Relaxed structures from a DFT study of Pd on N's site in free-standing monolayer h-BN

They can include metastable forms and reference structures, such as a clean host or a free molecule. Learned potentials proposed many of the starting structures, and made any amorphous part.

A slab (B81N80Pd, charge -1), relaxed in HSE06:
162
Lattice="22.4557 0 0 -11.2278 19.4472 0 0 0 16" pbc="T T F"
B 1.248 15.126 6.949
N 1.248 16.566 6.948
B 7.48 -0.001 7.011
B 9.978 0 6.975
B 12.478 0 6.972
B 14.976 -0.001 7.002
N 7.478 1.44 7.024
N 9.978 1.44 6.988
N 12.478 1.44 6.986
N 14.978 1.44 7.019
B 8.725 2.158 7.01
B 11.228 2.159 6.992
B 13.731 2.158 7.008
N 8.728 3.6 7.02
N 11.228 3.6 7.006
N 13.727 3.6 7.022
B 7.474 4.316 7.044
B 9.977 4.319 7.016
B 12.479 4.319 7.017
B 14.982 4.316 7.048
N 7.48 5.759 7.041
N 9.979 5.761 7.023
N 12.477 5.761 7.026
N 14.975 5.759 7.05
B 6.227 6.475 7.049
B 8.728 6.479 7.03
B 11.228 6.481 7.026
B 13.728 6.479 7.038
N 1.247 7.922 7.049
N 3.738 7.917 7.039
N 6.234 7.92 7.031
N 8.731 7.922 7.028
N 11.228 7.923 7.031
N 13.725 7.922 7.038
N 16.222 7.92 7.047
B -4.984 8.638 7.041
B -2.491 8.639 7.039
B 0 8.639 7.035
B 2.492 8.638 7.028
B 4.984 8.638 7.024
B 7.481 8.642 7.025
B 9.979 8.644 7.03
B 12.477 8.644 7.036
B 14.975 8.642 7.04
N -4.989 10.082 7.024
N -2.494 10.083 7.011
N 0 10.084 7.001
N 2.495 10.083 6.998
N 4.989 10.082 7.004
N 7.485 10.084 7.018
N 9.98 10.086 7.033
N 12.476 10.086 7.04
N 14.971 10.084 7.035
B -6.236 10.805 7.027
B -3.741 10.803 7.01
B -1.247 10.802 6.995
B 1.247 10.802 6.987
B 3.741 10.802 6.992
B 6.236 10.805 7.007
B 8.732 10.809 7.027
B 11.228 10.81 7.042
B 13.724 10.809 7.04
N -6.238 12.247 7.022
N -3.743 12.244 6.994
N -1.247 12.245 6.974
N 1.248 12.244 6.966
N 3.743 12.244 6.975
N 6.239 12.247 7
N 8.734 12.249 7.032
N 13.722 12.249 7.046
B -7.487 12.973 7.038
B -4.991 12.967 7.006
B -2.495 12.965 6.978
B 0 12.964 6.962
B 2.496 12.965 6.964
B 4.991 12.967 6.985
B 7.487 12.973 7.02
N -7.488 14.412 7.047
N -4.99 14.406 7.003
N -2.495 14.405 6.968
N 0 14.405 6.95
N 2.495 14.405 6.954
N 4.991 14.406 6.982
N 7.488 14.412 7.028
B -6.24 15.131 7.03
B -3.744 15.127 6.985
B -1.248 15.126 6.956
B 3.744 15.127 6.967
B 6.24 15.131 7.01
N -6.237 16.567 7.042
N -3.742 16.566 6.987
N -1.247 16.566 6.954
N 3.743 16.566 6.971
N 6.238 16.567 7.023
B -4.993 17.288 7.02
B -2.497 17.287 6.973
B 0 17.287 6.953
B 2.497 17.287 6.962
B 4.994 17.289 7.003
N -4.991 18.726 7.033
N -2.496 18.727 6.98
N 0 18.727 6.96
N 2.496 18.727 6.972
N 4.991 18.726 7.02
B 4.982 -0.001 7.087
B 17.474 0 7.076
N 4.976 1.438 7.101
N 17.48 1.438 7.095
B 6.219 2.155 7.065
B 16.237 2.155 7.062
N 6.229 3.598 7.072
N 16.227 3.598 7.074
B 4.97 4.31 7.107
B 17.486 4.31 7.112
N -2.485 5.751 7.118
N 0 5.764 7.136
N 2.485 5.75 7.111
N 4.982 5.756 7.077
N 17.473 5.756 7.087
B -3.729 6.469 7.086
B -1.242 6.475 7.104
B 1.243 6.475 7.1
B 3.729 6.469 7.075
B 16.228 6.476 7.061
N -3.738 7.917 7.053
N -1.246 7.923 7.054
N 11.228 12.25 7.054
B 9.981 12.977 7.054
B 12.475 12.977 7.062
N 9.982 14.415 7.078
N 12.474 14.415 7.086
B -8.737 15.145 7.08
B 8.737 15.145 7.067
B 11.228 15.149 7.111
N -8.737 16.581 7.11
N 8.738 16.581 7.097
B -7.489 17.294 7.093
B 7.489 17.295 7.077
N -7.483 18.726 7.125
N 7.484 18.726 7.112
B 2.49 0.003 7.223
B 19.966 0.003 7.215
B 3.706 2.148 7.18
B 18.75 2.148 7.177
N 3.729 3.593 7.171
N 18.726 3.593 7.173
B -2.465 4.296 7.188
B 0 4.314 7.231
B 2.465 4.295 7.185
N 11.228 16.582 7.169
B -9.988 17.326 7.181
B 9.988 17.326 7.174
N 2.471 1.431 7.276
N 19.985 1.431 7.27
N -1.226 3.584 7.279
N 1.227 3.584 7.279
N -9.984 18.755 7.271
N 9.985 18.755 7.265
B 0 0.085 7.492
B -1.178 2.119 7.504
B 1.178 2.119 7.507
Pd -0.002 1.436 9.052

A slab (B81N80Pd, charge -2, net moment 1 μB), relaxed in r2SCAN+rVV10:
162
Lattice="22.4948 0 0 -11.2474 19.4811 0 0 0 16" pbc="T T F"
B 7.494 -0.001 7.035
B 9.996 0 7.016
B 12.499 -0.001 7.015
B 15.001 -0.001 7.032
N 7.493 1.442 7.045
N 9.996 1.443 7.023
N 12.499 1.443 7.022
N 15.002 1.442 7.04
B 8.742 2.162 7.037
B 11.248 2.163 7.025
B 13.753 2.162 7.033
N 8.745 3.606 7.043
N 11.248 3.607 7.031
N 13.751 3.606 7.038
B 9.995 4.327 7.037
B 12.5 4.327 7.035
N 9.997 5.771 7.039
N 12.499 5.771 7.037
N 15.001 5.77 7.048
B 8.744 6.491 7.044
B 11.248 6.492 7.037
B 13.751 6.491 7.04
N -3.745 7.932 7.042
N -1.249 7.937 7.044
N 1.249 7.937 7.045
N 3.746 7.932 7.044
N 6.246 7.934 7.042
N 8.747 7.936 7.038
N 11.248 7.937 7.036
N 13.749 7.936 7.036
N 16.249 7.934 7.039
B -4.994 8.654 7.034
B -2.496 8.655 7.033
B 0 8.655 7.034
B 2.497 8.655 7.034
B 4.994 8.654 7.036
B 7.495 8.657 7.036
B 9.997 8.659 7.036
B 12.498 8.659 7.035
B 15 8.657 7.034
N -4.998 10.1 7.021
N -2.499 10.101 7.015
N 0 10.102 7.013
N 2.499 10.101 7.016
N 4.998 10.1 7.022
N 7.498 10.102 7.029
N 9.998 10.103 7.035
N 12.497 10.103 7.035
N 14.997 10.102 7.029
B -6.247 10.823 7.024
B -3.748 10.822 7.014
B -1.249 10.821 7.009
B 1.249 10.821 7.009
B 3.748 10.822 7.014
B 6.247 10.823 7.023
B 8.748 10.826 7.033
B 11.248 10.828 7.039
B 13.748 10.826 7.033
N -6.249 12.267 7.021
N -3.749 12.266 7.007
N -1.25 12.266 7
N 1.25 12.266 7
N 3.749 12.266 7.007
N 6.249 12.267 7.02
N 8.749 12.27 7.037
N 11.248 12.27 7.047
N 13.746 12.27 7.038
B -7.499 12.994 7.033
B -4.999 12.989 7.014
B -2.499 12.987 7.002
B 0 12.987 6.998
B 2.5 12.987 7.002
B 4.999 12.989 7.013
B 7.5 12.994 7.032
N -7.5 14.436 7.041
N -4.999 14.431 7.014
N -2.499 14.43 7
N 0 14.43 6.996
N 2.499 14.43 7
N 4.999 14.431 7.014
N 7.5 14.436 7.039
B -6.25 15.156 7.032
B -3.75 15.153 7.009
B -1.25 15.152 6.998
B 1.25 15.152 6.998
B 3.75 15.153 7.008
B 6.25 15.156 7.031
N -6.248 16.595 7.044
N -3.748 16.595 7.013
N -1.249 16.595 7.001
N 1.25 16.595 7.001
N 3.749 16.594 7.012
N 6.248 16.595 7.043
B -5.001 17.318 7.034
B -2.501 17.317 7.01
B 0 17.317 7.003
B 2.501 17.317 7.009
B 5.001 17.318 7.033
N -4.999 18.759 7.045
N -2.5 18.759 7.017
N 0 18.759 7.008
N 2.5 18.759 7.015
N 4.999 18.759 7.043
B 4.992 -0.001 7.086
B 17.503 -0.001 7.085
N 4.987 1.44 7.098
N 17.508 1.44 7.095
B 6.233 2.16 7.074
B 16.262 2.16 7.069
N 6.241 3.604 7.082
N 16.254 3.604 7.073
B 4.982 4.319 7.11
B 7.489 4.324 7.06
B 15.006 4.324 7.053
B 17.513 4.319 7.1
N -2.491 5.763 7.096
N 0 5.775 7.114
N 2.492 5.764 7.098
N 4.993 5.767 7.081
N 7.494 5.77 7.055
N 17.503 5.767 7.074
B -3.737 6.483 7.07
B -1.245 6.488 7.086
B 1.246 6.488 7.086
B 3.738 6.483 7.074
B 6.24 6.488 7.059
B 16.255 6.488 7.053
B 9.998 12.998 7.051
B 12.497 12.998 7.052
N 9.999 14.438 7.072
N 12.496 14.438 7.072
B -8.752 15.168 7.069
B 8.752 15.167 7.067
B 11.247 15.172 7.099
N -8.751 16.606 7.095
N 8.751 16.606 7.094
B -7.501 17.323 7.085
B 7.501 17.323 7.085
N -7.496 18.758 7.114
N 7.496 18.758 7.115
B 2.495 0.002 7.207
B 20 0.002 7.211
B 3.718 2.153 7.169
B 18.777 2.153 7.166
N 3.738 3.601 7.163
N 18.757 3.601 7.154
B -2.474 4.308 7.165
B 0 4.325 7.208
B 2.475 4.308 7.169
N 11.247 16.608 7.153
B -10.004 17.349 7.164
B 10.003 17.348 7.165
N 2.481 1.434 7.254
N 20.015 1.434 7.258
N -1.232 3.596 7.254
N 1.233 3.596 7.254
N -9.999 18.78 7.254
N 9.999 18.78 7.258
B 0 0.06 7.49
B -1.196 2.134 7.489
B 1.198 2.135 7.493
Pd 0.002 1.443 9.004

A slab (B81N80Pd, charge -2, net moment 3 μB), relaxed in r2SCAN+rVV10:
162
Lattice="22.4948 0 0 -11.2474 19.4811 0 0 0 16" pbc="T T F"
N 12.496 5.771 6.948
B 13.748 6.492 6.934
B 16.25 6.491 6.944
N -3.749 7.939 6.914
N 11.245 7.935 6.935
N 13.746 7.936 6.905
N 16.247 7.936 6.896
B -4.997 8.658 6.886
B -2.497 8.656 6.916
B 12.496 8.658 6.912
B 14.998 8.657 6.887
N -4.998 10.102 6.857
N -2.498 10.102 6.877
N 0.001 10.102 6.923
N 9.996 10.101 6.948
N 12.496 10.101 6.905
N 14.997 10.101 6.868
B -6.248 10.823 6.858
B -3.747 10.823 6.859
B -1.248 10.822 6.89
B 1.251 10.822 6.935
B 11.246 10.824 6.933
B 13.747 10.824 6.887
N -6.247 12.266 6.857
N -3.747 12.267 6.851
N -1.247 12.267 6.877
N 1.252 12.267 6.92
N 13.747 12.266 6.895
B -7.498 12.989 6.885
B -4.998 12.989 6.859
B -2.497 12.988 6.866
B 0.002 12.988 6.9
B 2.502 12.989 6.945
B 12.497 12.991 6.943
N -7.496 14.429 6.913
N -4.997 14.431 6.877
N -2.497 14.432 6.877
N 0.003 14.432 6.906
B -6.249 15.155 6.915
B -3.748 15.154 6.89
B -1.248 15.153 6.899
B 1.253 15.154 6.938
N -3.748 16.596 6.923
N -1.247 16.596 6.92
B -2.499 17.317 6.935
B 0.003 17.317 6.945
B 7.494 -0.001 7.006
B 9.998 -0.001 6.969
B 12.502 0 6.986
N 7.494 1.442 7.035
N 9.996 1.442 6.984
N 12.499 1.443 6.988
N 15.001 1.443 7.049
B 8.743 2.162 7.011
B 11.247 2.163 6.982
B 13.752 2.163 7.007
N 8.744 3.606 7.015
N 11.246 3.606 6.977
N 13.747 3.607 6.988
B 9.994 4.326 6.988
B 12.498 4.327 6.969
B 15.001 4.327 6.998
N 7.494 5.769 7.032
N 9.995 5.77 6.976
N 14.996 5.771 6.954
N 17.496 5.773 6.992
B -3.747 6.494 6.982
B 8.743 6.491 6.993
B 11.245 6.492 6.951
N -1.249 7.937 6.968
N 1.248 7.936 7.022
N 3.746 7.933 7.035
N 6.245 7.934 7.015
N 8.745 7.935 6.976
B 0 8.656 6.97
B 2.496 8.655 7.007
B 4.994 8.655 7.011
B 7.494 8.656 6.988
B 9.995 8.657 6.951
N 2.5 10.101 6.964
N 4.998 10.1 6.984
N 7.496 10.1 6.977
B 3.749 10.823 6.969
B 6.247 10.823 6.982
B 8.747 10.824 6.969
N 3.751 12.267 6.962
N 6.249 12.267 6.988
N 8.748 12.266 6.987
N 11.247 12.266 6.954
B 5.001 12.991 6.986
B 7.5 12.992 7.007
B 9.998 12.992 6.997
N 2.503 14.433 6.954
N 5.003 14.434 7.008
N 7.501 14.434 7.049
N 12.498 14.43 6.992
B -8.747 15.153 6.981
B 3.754 15.156 6.995
N -6.247 16.595 6.967
N 1.254 16.597 6.954
N 3.755 16.598 7.02
B -5.001 17.318 6.969
B 2.505 17.318 6.995
N -5 18.759 7.021
N -2.5 18.76 6.964
N 0.002 18.76 6.962
N 2.505 18.761 7.008
B 15.006 0.001 7.056
B 6.238 2.16 7.101
B 16.256 2.164 7.098
N 6.242 3.604 7.106
N 16.247 3.608 7.058
B 7.49 4.325 7.05
B 17.502 4.327 7.087
N -2.502 5.78 7.051
N 4.993 5.768 7.106
B -1.249 6.491 7.06
B 1.244 6.489 7.117
B 3.74 6.486 7.101
B 6.241 6.488 7.05
N 9.998 14.43 7.057
B 6.254 15.16 7.056
B 8.752 15.16 7.098
B 11.249 15.158 7.086
N -8.742 16.588 7.05
N 6.256 16.601 7.11
B -7.5 17.318 7.059
B 5.007 17.321 7.083
N 5.008 18.762 7.11
B -6.255 19.478 7.117
B 17.512 0.004 7.203
N 4.992 1.44 7.162
N 17.5 1.445 7.192
N 18.741 3.614 7.213
B -2.5 4.339 7.206
B 4.986 4.321 7.159
N -0.002 5.773 7.158
N 2.493 5.768 7.162
N 8.752 16.597 7.192
N 11.251 16.587 7.213
B -9.989 17.311 7.205
B 7.51 17.328 7.203
N -7.498 18.757 7.158
B 3.734 2.155 7.293
B 18.755 2.166 7.312
N 3.742 3.603 7.266
B 2.483 4.321 7.294
B 10.004 17.324 7.312
N 7.514 18.769 7.29
N -1.269 3.643 7.412
B -0.011 4.333 7.359
N -9.977 18.725 7.411
B -8.75 19.47 7.358
B 20.017 0.012 7.495
N 2.498 1.434 7.462
N 1.242 3.61 7.463
N 19.984 1.46 7.556
N 10.007 18.741 7.556
B 1.27 2.176 7.772
B 21.156 2.279 7.921
B 11.302 19.346 7.921
Pd 0.003 1.444 9.149

A slab (B81N80Pd, charge +1), relaxed in rev-vdW-DF2:
162
Lattice="22.5838 0 0 -11.2919 19.5581 0 0 0 16" pbc="T T F"
N 10.037 5.795 6.934
N 12.547 5.795 6.931
B 11.292 6.52 6.92
B 13.799 6.521 6.947
N 8.783 7.968 6.933
N 11.292 7.968 6.912
N 13.801 7.968 6.932
B 10.038 8.692 6.92
B 12.546 8.692 6.92
N 10.037 10.141 6.932
N 12.546 10.141 6.932
B 11.292 10.863 6.948
B 10.038 0.001 7.007
B 12.546 0.001 7.002
N 10.037 1.449 6.994
N 12.547 1.449 6.989
B 8.786 2.175 7.021
B 11.292 2.174 6.974
B 13.798 2.175 7.013
N 8.783 3.622 6.997
N 11.292 3.622 6.953
N 13.801 3.623 6.99
B 7.533 4.349 7.035
B 10.038 4.348 6.956
B 12.545 4.348 6.953
B 15.051 4.349 7.026
N 7.528 5.795 7
N 15.055 5.795 6.994
B 6.278 6.522 7.034
B 8.784 6.52 6.95
B 16.306 6.522 7.027
N 6.274 7.968 6.996
N 16.31 7.968 6.992
B -5.022 8.694 7.017
B 5.022 8.694 7.02
B 7.53 8.693 6.956
B 15.054 8.693 6.954
N -5.019 10.141 6.993
N -2.509 10.139 7.037
N 2.509 10.139 7.037
N 5.019 10.141 6.993
N 7.528 10.141 6.952
N 15.056 10.141 6.954
B -6.274 10.865 6.976
B -3.765 10.866 7.007
B -1.255 10.866 7.032
B 1.255 10.866 7.032
B 3.765 10.866 7.006
B 6.274 10.865 6.974
B 8.783 10.864 6.953
B 13.801 10.864 6.955
N -6.274 12.314 6.995
N -3.765 12.314 6.999
N -1.255 12.313 7.005
N 1.255 12.313 7.003
N 3.765 12.314 6.995
N 6.274 12.314 6.989
N 8.783 12.314 6.991
N 11.292 12.314 6.996
N 13.801 12.314 6.995
B -7.528 13.035 7.02
B -5.019 13.038 7.009
B -2.51 13.039 7.001
B 0 13.039 6.998
B 2.51 13.039 6.997
B 5.019 13.038 7.002
B 7.528 13.035 7.014
B 10.037 13.033 7.028
B 12.547 13.033 7.03
N -5.021 14.489 7.04
N -2.511 14.488 7.006
N 0 14.488 6.991
N 2.511 14.488 7
N 5.021 14.489 7.031
B -3.764 15.212 7.035
B -1.255 15.212 6.999
B 1.255 15.212 6.996
B 3.764 15.212 7.026
N -1.256 16.662 7.005
N 1.256 16.662 7
B -2.509 17.385 7.035
B 0 17.385 6.998
B 2.509 17.385 7.026
N -2.511 18.835 7.04
N 0 18.835 6.996
N 2.511 18.835 7.03
B 7.531 0.001 7.093
B 15.053 0.001 7.08
N 7.529 1.45 7.084
N 15.055 1.45 7.071
B 16.3 2.177 7.138
N 6.276 3.623 7.121
N 16.308 3.623 7.109
N 5.021 5.796 7.12
N 17.563 5.796 7.111
B 3.773 6.527 7.149
B 18.811 6.527 7.142
N -3.765 7.968 7.077
N 3.765 7.968 7.081
B -2.512 8.694 7.087
B 0 8.695 7.123
B 2.512 8.694 7.089
N 0 10.138 7.058
N -7.528 14.486 7.082
N 7.529 14.486 7.073
N 10.038 14.485 7.112
N 12.546 14.485 7.116
B -6.273 15.209 7.092
B 6.273 15.209 7.081
B 8.78 15.201 7.14
B 13.803 15.201 7.147
N -3.767 16.662 7.062
N 3.767 16.662 7.051
N 6.276 16.662 7.145
B -5.017 17.384 7.128
B 5.017 17.384 7.114
N 5.021 18.836 7.144
B 17.557 0 7.246
N 17.558 1.45 7.248
B 6.284 2.177 7.151
B 5.031 4.353 7.183
B 17.553 4.353 7.173
N -1.255 7.965 7.153
N 1.255 7.965 7.154
B 11.292 15.198 7.177
N -6.276 16.662 7.158
B 7.524 17.378 7.247
N -5.021 18.835 7.159
B 5.027 0 7.259
N 5.026 1.45 7.261
N 3.772 3.627 7.326
N 18.811 3.627 7.317
N -2.514 5.801 7.253
N 0 5.794 7.348
N 2.514 5.801 7.259
B -1.259 6.527 7.253
B 1.259 6.527 7.255
N -8.78 16.653 7.259
N 8.78 16.653 7.251
N 11.292 16.651 7.321
B -7.524 17.377 7.258
N 7.529 18.835 7.341
B 3.797 2.183 7.383
B 18.787 2.183 7.373
B 2.534 4.37 7.382
B 20.05 4.37 7.376
B 10.029 17.352 7.376
B 12.554 17.352 7.38
N -7.529 18.834 7.352
B 0 4.371 7.533
B -8.761 19.546 7.536
B 8.761 19.546 7.529
N 2.538 1.451 7.598
N 20.045 1.451 7.592
N -1.271 3.646 7.594
N 1.271 3.646 7.597
N -10.025 18.807 7.597
N 10.024 18.807 7.593
B 21.191 2.252 7.849
B 1.392 2.253 7.852
B 11.291 19.399 7.851
Pd -0.002 1.449 9.088

A slab (B81N80Pd, net moment 1 μB), relaxed in rev-vdW-DF2:
162
Lattice="22.5838 0 0 -11.2919 19.5581 0 0 0 16" pbc="T T F"
B 10.037 0 7.008
B 12.547 0 7.008
N 10.037 1.449 7.009
N 12.547 1.449 7.009
B 8.782 2.173 7.027
B 11.292 2.173 7.005
B 13.802 2.173 7.027
N 8.782 3.622 7.023
N 11.292 3.622 7.002
N 13.802 3.622 7.023
B 7.527 4.346 7.047
B 10.037 4.346 7.007
B 12.547 4.346 7.007
B 15.057 4.346 7.046
N 7.527 5.795 7.033
N 10.037 5.795 7.002
N 12.547 5.795 7.001
N 15.057 5.795 7.032
B 6.272 6.519 7.048
B 8.782 6.519 7.01
B 11.292 6.519 6.997
B 13.802 6.519 7.01
B 16.311 6.519 7.047
N 6.273 7.967 7.025
N 8.782 7.968 7.003
N 11.292 7.968 6.995
N 13.801 7.968 7.003
N 16.311 7.967 7.025
B -5.018 8.692 7.03
B 5.018 8.692 7.03
B 7.528 8.692 7.009
B 10.037 8.693 6.998
B 12.547 8.693 6.998
B 15.056 8.692 7.009
N -5.019 10.141 7.012
N -2.509 10.14 7.023
N 0 10.14 7.029
N 2.509 10.14 7.023
N 5.018 10.141 7.012
N 7.528 10.141 7.005
N 10.037 10.142 7.004
N 12.547 10.142 7.003
N 15.056 10.141 7.005
B -6.273 10.866 7.008
B -3.764 10.865 7.011
B -1.255 10.865 7.016
B 1.255 10.865 7.016
B 3.764 10.865 7.011
B 6.273 10.866 7.008
B 8.783 10.866 7.01
B 11.292 10.866 7.012
B 13.801 10.866 7.01
N -6.274 12.315 7.012
N -3.764 12.314 7.003
N -1.255 12.314 6.999
N 1.255 12.314 6.999
N 3.764 12.314 7.003
N 6.274 12.315 7.012
N 8.783 12.315 7.026
N 11.292 12.315 7.034
N 13.801 12.315 7.026
B -7.528 13.039 7.03
B -5.019 13.039 7.011
B -2.509 13.039 6.999
B 0 13.039 6.995
B 2.509 13.039 6.999
B 5.019 13.039 7.011
B 7.528 13.039 7.03
B 10.037 13.04 7.049
B 12.546 13.04 7.049
N -5.019 14.488 7.022
N -2.51 14.488 6.998
N 0 14.488 6.99
N 2.51 14.488 6.998
N 5.019 14.488 7.022
B -3.764 15.212 7.015
B -1.255 15.212 6.994
B 1.255 15.212 6.994
B 3.764 15.212 7.015
N -3.765 16.661 7.027
N -1.255 16.661 6.997
N 1.255 16.661 6.997
N 3.765 16.661 7.027
B -2.51 17.385 7.014
B 0 17.385 6.997
B 2.51 17.385 7.014
N -2.51 18.834 7.02
N 0 18.834 7
N 2.51 18.834 7.02
B 7.527 0 7.052
B 15.057 0 7.052
N 7.527 1.449 7.055
N 15.057 1.449 7.054
B 6.273 2.173 7.099
B 16.311 2.173 7.099
N 6.272 3.622 7.091
N 16.312 3.622 7.09
B 5.018 4.346 7.133
B 17.566 4.346 7.133
N 5.018 5.794 7.092
N 17.566 5.794 7.091
B -3.763 6.519 7.101
B 3.764 6.519 7.101
N -3.763 7.967 7.057
N -1.254 7.967 7.087
N 1.254 7.967 7.088
N 3.763 7.967 7.057
B -2.509 8.692 7.054
B 0 8.692 7.068
B 2.509 8.692 7.054
N -7.529 14.488 7.057
N 7.529 14.488 7.057
N 10.038 14.489 7.093
N 12.546 14.489 7.093
B -8.783 15.212 7.101
B -6.274 15.213 7.054
B 6.274 15.213 7.054
B 8.783 15.212 7.101
B 11.292 15.213 7.134
N -6.274 16.661 7.087
N 6.274 16.661 7.086
B -5.019 17.385 7.067
B 5.019 17.385 7.066
N -5.02 18.834 7.086
N 5.02 18.834 7.085
B 5.019 0 7.154
B 17.565 0 7.154
N 5.018 1.448 7.161
N 17.565 1.448 7.16
N 3.764 3.622 7.226
N 18.82 3.622 7.225
N -2.509 5.795 7.162
N 0 5.795 7.215
N 2.509 5.795 7.162
B -1.254 6.52 7.155
B 1.254 6.52 7.156
N -8.782 16.661 7.162
N 8.782 16.661 7.162
N 11.292 16.66 7.226
B -7.527 17.385 7.155
B 7.527 17.385 7.155
N -7.528 18.834 7.214
N 7.528 18.834 7.214
B 3.768 2.173 7.258
B 18.815 2.173 7.258
B -2.511 4.35 7.258
B 2.511 4.35 7.259
B -10.035 17.381 7.259
B 10.035 17.381 7.259
N 2.518 1.446 7.412
N 20.066 1.446 7.411
N -1.257 3.631 7.411
N 1.257 3.631 7.412
B 0 4.354 7.356
N -10.031 18.827 7.411
N 10.031 18.827 7.411
B -8.776 19.554 7.356
B 8.776 19.554 7.356
B 1.313 2.207 7.67
B 21.27 2.207 7.668
B 11.292 19.491 7.669
Pd 0 1.449 9.01

A slab (B81N80Pd, charge -1), relaxed in rev-vdW-DF2:
162
Lattice="22.5838 0 0 -11.2919 19.5581 0 0 0 16" pbc="T T F"
B 7.523 -0.001 7.034
B 10.036 -0.001 7.02
B 12.548 -0.001 7.021
B 15.06 -0.001 7.037
N 7.523 1.448 7.044
N 10.036 1.448 7.029
N 12.548 1.448 7.03
N 15.061 1.448 7.047
B 8.776 2.171 7.039
B 11.292 2.172 7.032
B 13.808 2.171 7.041
N 8.779 3.62 7.046
N 11.292 3.621 7.039
N 13.805 3.62 7.048
B 10.034 4.344 7.043
B 12.55 4.344 7.044
N 10.036 5.794 7.045
N 12.548 5.794 7.046
B 8.778 6.517 7.048
B 11.292 6.518 7.045
B 13.806 6.517 7.049
N -3.76 7.964 7.041
N -1.254 7.969 7.039
N 1.254 7.969 7.039
N 3.76 7.964 7.039
N 6.27 7.966 7.041
N 8.781 7.968 7.043
N 11.292 7.968 7.044
N 13.803 7.968 7.044
N 16.313 7.966 7.043
B -5.013 8.688 7.035
B -2.506 8.689 7.03
B 0 8.69 7.029
B 2.506 8.689 7.029
B 5.013 8.688 7.034
B 7.524 8.691 7.039
B 10.036 8.693 7.042
B 12.548 8.693 7.043
B 15.06 8.691 7.04
N -5.017 10.14 7.022
N -2.509 10.141 7.013
N 0 10.142 7.01
N 2.509 10.141 7.013
N 5.017 10.14 7.022
N 7.527 10.142 7.032
N 10.037 10.143 7.041
N 12.547 10.143 7.041
N 15.057 10.142 7.033
B -6.272 10.866 7.025
B -3.763 10.865 7.013
B -1.254 10.864 7.006
B 1.254 10.864 7.006
B 3.763 10.865 7.013
B 6.272 10.866 7.025
B 8.782 10.87 7.038
B 11.292 10.871 7.045
B 13.802 10.87 7.038
N -6.274 12.316 7.022
N -3.764 12.314 7.007
N -1.255 12.315 6.999
N 1.255 12.315 6.999
N 3.764 12.314 7.007
N 6.274 12.316 7.022
N 8.783 12.318 7.041
N 13.801 12.318 7.04
B -7.529 13.046 7.034
B -5.019 13.04 7.014
B -2.509 13.039 7.001
B 0 13.038 6.997
B 2.509 13.039 7.002
B 5.019 13.04 7.014
B 7.529 13.046 7.034
N -7.53 14.493 7.04
N -5.018 14.488 7.014
N -2.509 14.487 7
N 0 14.487 6.996
N 2.509 14.487 7.001
N 5.018 14.488 7.015
N 7.53 14.493 7.041
B -6.275 15.216 7.03
B -3.765 15.213 7.009
B -1.255 15.212 6.999
B 1.255 15.212 7
B 3.765 15.213 7.01
B 6.275 15.216 7.032
N -6.272 16.661 7.041
N -3.763 16.66 7.013
N -1.254 16.66 7.003
N 1.254 16.66 7.003
N 3.763 16.66 7.015
N 6.272 16.661 7.043
B -5.021 17.386 7.031
B -2.51 17.385 7.011
B 0 17.385 7.006
B 2.51 17.385 7.012
B 5.021 17.386 7.034
N -5.018 18.833 7.043
N -2.509 18.833 7.018
N 0 18.834 7.013
N 2.509 18.833 7.02
N 5.018 18.833 7.046
B 5.012 -0.001 7.08
B 17.572 -0.001 7.084
N 5.007 1.446 7.091
N 17.577 1.446 7.095
B 6.257 2.168 7.07
B 16.326 2.168 7.073
N 3.752 3.615 7.148
N 6.266 3.619 7.076
N 16.318 3.619 7.079
B 5.001 4.336 7.1
B 7.518 4.341 7.059
B 15.066 4.341 7.061
B 17.583 4.336 7.103
N -2.501 5.786 7.09
N 0 5.798 7.104
N 2.501 5.786 7.089
N 5.012 5.79 7.074
N 7.524 5.793 7.055
N 15.06 5.793 7.057
N 17.572 5.79 7.076
B -3.752 6.508 7.068
B -1.25 6.514 7.078
B 1.25 6.513 7.078
B 3.752 6.508 7.067
B 6.264 6.513 7.056
B 16.32 6.513 7.058
N 11.292 12.319 7.052
B 10.038 13.05 7.055
B 12.546 13.05 7.054
N 10.038 14.496 7.073
N 12.546 14.496 7.072
B -8.786 15.228 7.066
B 8.786 15.228 7.067
B 11.292 15.233 7.098
N -8.786 16.673 7.089
N 8.786 16.673 7.09
N 11.292 16.674 7.147
B -7.531 17.392 7.079
B 7.531 17.392 7.081
N -7.525 18.832 7.105
N 7.525 18.832 7.109
B 2.505 0.003 7.191
B 20.079 0.003 7.193
N 2.488 1.439 7.237
N 20.096 1.44 7.24
B 3.731 2.161 7.155
B 18.852 2.161 7.159
N -1.236 3.608 7.238
N 1.236 3.608 7.237
N 18.831 3.615 7.152
B -2.483 4.324 7.156
B 0 4.341 7.191
B 2.483 4.323 7.154
B -10.043 17.42 7.154
B 10.044 17.42 7.155
N -10.04 18.857 7.236
N 10.04 18.857 7.237
B 0 0.071 7.46
B -1.195 2.138 7.465
B 1.195 2.138 7.462
Pd 0.001 1.449 9.004
